Relaxed structures from a DFT study of CCCCC adsorbed on Al-terminated γ-TiAl(110)

They can include metastable forms and reference structures, such as a clean host or a free molecule. Learned potentials proposed many of the starting structures, and made any amorphous part.

A slab (Al48C5Ti36), relaxed in rev-vdW-DF2 with the first 48 atoms held:
89
Lattice="12.1905 0 0 -4.0635 11.2331 0 0 0 22.5" pbc="T T F"
Al 0 1.404 6
Al 4.064 1.404 6
Al 8.127 1.404 6
Al 0 4.212 6
Al 4.064 4.212 6
Al 8.127 4.212 6
Al 0 7.021 6
Al 4.064 7.021 6
Al 8.127 7.021 6
Al 0 9.829 6
Al 4.064 9.829 6
Al 8.127 9.829 6
Ti 2.032 0 7.404
Ti 6.095 0 7.404
Ti 10.159 0 7.404
Ti 2.032 2.808 7.404
Ti 6.095 2.808 7.404
Ti 10.159 2.808 7.404
Ti -2.032 5.617 7.404
Ti 2.032 5.617 7.404
Ti 6.095 5.617 7.404
Ti -2.032 8.425 7.404
Ti 2.032 8.425 7.404
Ti 6.095 8.425 7.404
Al 0 1.404 8.808
Al 4.064 1.404 8.808
Al 8.127 1.404 8.808
Al 0 4.212 8.808
Al 4.064 4.212 8.808
Al 8.127 4.212 8.808
Al 0 7.021 8.808
Al 4.064 7.021 8.808
Al 8.127 7.021 8.808
Al 0 9.829 8.808
Al 4.064 9.829 8.808
Al 8.127 9.829 8.808
Ti 2.032 0 10.212
Ti 6.095 0 10.212
Ti 10.159 0 10.212
Ti 2.032 2.808 10.212
Ti 6.095 2.808 10.212
Ti 10.159 2.808 10.212
Ti -2.032 5.617 10.212
Ti 2.032 5.617 10.212
Ti 6.095 5.617 10.212
Ti -2.032 8.425 10.212
Ti 2.032 8.425 10.212
Ti 6.095 8.425 10.212
Al 0.014 1.429 11.631
Al 4.062 1.42 11.649
Al 8.114 1.403 11.636
Al -0.008 4.222 11.649
Al -0.006 7.01 11.646
Al 4.06 7.024 11.635
Al 8.142 6.989 11.639
Al -0.021 9.829 11.638
Al 4.035 9.831 11.617
Al 8.187 9.828 11.618
Al 4.084 4.225 11.666
Al 8.122 4.192 11.659
Ti 6.105 8.491 12.864
Ti 6.108 11.171 12.861
Ti 1.985 8.439 13.035
Ti 1.981 11.226 13.039
Ti 2.007 0.018 13.078
Ti 2.002 2.833 13.063
Ti 6.135 2.807 13.118
Ti 2.074 5.635 13.108
Ti 10.137 5.581 13.078
Ti -2.056 8.405 13.081
Ti 10.133 2.724 13.203
Ti 6.065 5.7 13.214
Al 4.041 1.401 14.359
Al 0.025 4.249 14.359
Al 4.035 4.15 14.378
Al 8.124 4.236 14.389
Al -0.03 7.02 14.359
Al -0.032 9.828 14.363
Al 3.931 9.832 14.449
Al 0.049 1.411 14.467
Al 8.073 1.379 14.504
Al 4.013 7.049 14.503
Al 8.175 7.025 14.467
Al 8.297 9.832 14.515
C 10.148 1.167 14.645
C 6.081 7.264 14.648
C 6.297 9.833 14.924
C 5.58 8.552 14.993
C 5.58 11.114 14.989

A slab (Al48C5Ti36), relaxed in rev-vdW-DF2 with the first 48 atoms held:
89
Lattice="12.1905 0 0 -4.0635 11.2331 0 0 0 22.5" pbc="T T F"
Al 0 1.404 6
Al 4.064 1.404 6
Al 8.127 1.404 6
Al 0 4.212 6
Al 4.064 4.212 6
Al 8.127 4.212 6
Al 0 7.021 6
Al 4.064 7.021 6
Al 8.127 7.021 6
Al 0 9.829 6
Al 4.064 9.829 6
Al 8.127 9.829 6
Ti 2.032 0 7.404
Ti 6.095 0 7.404
Ti 10.159 0 7.404
Ti 2.032 2.808 7.404
Ti 6.095 2.808 7.404
Ti 10.159 2.808 7.404
Ti -2.032 5.617 7.404
Ti 2.032 5.617 7.404
Ti 6.095 5.617 7.404
Ti -2.032 8.425 7.404
Ti 2.032 8.425 7.404
Ti 6.095 8.425 7.404
Al 0 1.404 8.808
Al 4.064 1.404 8.808
Al 8.127 1.404 8.808
Al 0 4.212 8.808
Al 4.064 4.212 8.808
Al 8.127 4.212 8.808
Al 0 7.021 8.808
Al 4.064 7.021 8.808
Al 8.127 7.021 8.808
Al 0 9.829 8.808
Al 4.064 9.829 8.808
Al 8.127 9.829 8.808
Ti 2.032 0 10.212
Ti 6.095 0 10.212
Ti 10.159 0 10.212
Ti 2.032 2.808 10.212
Ti 6.095 2.808 10.212
Ti 10.159 2.808 10.212
Ti -2.032 5.617 10.212
Ti 2.032 5.617 10.212
Ti 6.095 5.617 10.212
Ti -2.032 8.425 10.212
Ti 2.032 8.425 10.212
Ti 6.095 8.425 10.212
Al -0.004 1.419 11.601
Al 0 4.238 11.619
Al 4.064 4.193 11.645
Al 0.002 7.034 11.625
Al 4.065 7.027 11.617
Al 8.127 6.999 11.629
Al -0.008 9.85 11.647
Al 4.082 9.83 11.628
Al 8.126 9.808 11.602
Al 4.052 1.417 11.67
Al 8.142 1.387 11.686
Al 8.125 4.189 11.677
Ti 1.919 0.007 12.984
Ti 1.965 2.842 13.048
Ti 10.223 2.819 13.009
Ti -2.019 5.646 13.036
Ti 2.05 5.645 13.041
Ti -2.034 8.44 13.03
Ti 2.035 8.447 13.006
Ti 6.13 8.397 13.01
Ti 6.181 11.213 13.034
Ti 6.062 5.599 13.097
Ti 1.988 11.191 13.121
Ti 6.156 2.671 13.19
Al 0.014 7.028 14.337
Al 4.023 7.083 14.335
Al 8.155 7.052 14.337
Al 4.168 9.781 14.318
Al -0.004 1.417 14.364
Al 3.97 4.246 14.427
Al -0.02 4.255 14.354
Al 8.133 9.809 14.351
Al 3.68 1.495 14.482
Al -0.136 9.778 14.452
Al 8.52 1.245 14.619
C 6.073 4.283 14.63
Al 8.447 4.359 14.592
C 5.646 1.172 15.056
C 0.98 11.191 15.074
C 6.887 3.334 15.268
C 6.803 1.93 15.353
